Relaxed point defects in Sc11Ge10 (I4/mmm)

Each is one defect in a periodic cell, named by the atoms that it adds and removes. Nearby atoms may have rearranged, and its site needn't be the most stable one. Unless it was free, the lattice is the bulk crystal's, which may come from another functional.

One interstitial O atom (Ge40OSc44), relaxed in PBEsol with the lattice free:
85
Lattice="-10.1719 0 0 0 -10.1719 0 0 0 15.1645" pbc="T T T"
Ge -6.349 -6.354 0.001
Ge -3.804 -6.354 0.001
Ge -6.349 -3.808 0.001
Ge -3.804 -3.808 0.001
Ge -10.163 -10.167 1.058
Sc -5.077 -8.434 1.563
Sc -8.43 -5.081 1.563
Sc -1.724 -5.081 1.563
Sc -5.077 -1.728 1.563
Sc -5.077 -5.081 2.482
Ge -7.214 -7.218 2.686
Ge -2.94 -7.218 2.686
Ge -7.214 -2.944 2.686
Ge -2.94 -2.944 2.686
Sc -7.752 -10.167 2.872
Sc -2.401 -10.167 2.872
Sc -10.163 -7.756 2.872
Sc -10.163 -2.406 2.872
O -10.163 -10.167 3.217
Ge -5.077 -10.167 3.77
Ge -10.163 -5.081 3.771
Sc -5.077 -7.649 4.719
Sc -7.645 -5.081 4.719
Sc -2.509 -5.081 4.719
Sc -5.077 -2.513 4.719
Ge -8.027 -8.031 4.935
Ge -2.127 -8.031 4.935
Ge -8.027 -2.131 4.935
Ge -2.127 -2.131 4.935
Sc -10.163 -10.167 5.21
Ge -5.077 -5.081 5.888
Sc -6.809 -10.167 6.035
Sc -3.345 -10.167 6.035
Sc -10.163 -6.813 6.035
Sc -10.163 -3.349 6.035
Ge -8.871 -8.875 7.62
Ge -1.283 -8.875 7.62
Ge -5.077 -8.72 7.593
Sc -6.862 -6.866 7.576
Sc -3.292 -6.866 7.576
Ge -8.716 -5.081 7.593
Ge -1.438 -5.081 7.593
Sc -6.862 -3.296 7.576
Sc -3.292 -3.296 7.576
Ge -5.077 -1.442 7.593
Ge -8.871 -1.287 7.62
Ge -1.283 -1.287 7.62
Sc -6.806 -10.167 9.139
Sc -3.347 -10.167 9.139
Sc -10.163 -6.81 9.139
Sc -10.163 -3.352 9.139
Ge -5.077 -5.081 9.28
Sc -10.163 -10.167 10.08
Ge -8.06 -8.065 10.282
Ge -2.093 -8.065 10.282
Ge -8.06 -2.097 10.282
Ge -2.093 -2.097 10.282
Sc -5.077 -7.641 10.444
Sc -7.637 -5.081 10.444
Sc -2.517 -5.081 10.444
Sc -5.077 -2.521 10.444
Ge -5.077 -10.167 11.374
Ge -10.163 -5.081 11.374
Sc -7.592 -10.167 12.285
Sc -2.562 -10.167 12.285
Sc -10.163 -7.596 12.285
Sc -10.163 -2.566 12.285
Ge -7.18 -7.185 12.466
Ge -2.973 -7.185 12.466
Ge -7.18 -2.977 12.466
Ge -2.973 -2.977 12.466
Sc -5.077 -5.081 12.669
Ge -10.163 -10.167 13.462
Sc -5.077 -8.421 13.601
Sc -8.417 -5.081 13.601
Sc -1.737 -5.081 13.601
Sc -5.077 -1.741 13.601
Sc -8.317 -8.322 15.123
Sc -1.836 -8.322 15.123
Sc -8.317 -1.84 15.123
Sc -1.836 -1.84 15.123
Ge -6.495 -10.167 15.15
Ge -3.658 -10.167 15.15
Ge -10.163 -6.5 15.15
Ge -10.163 -3.662 15.15
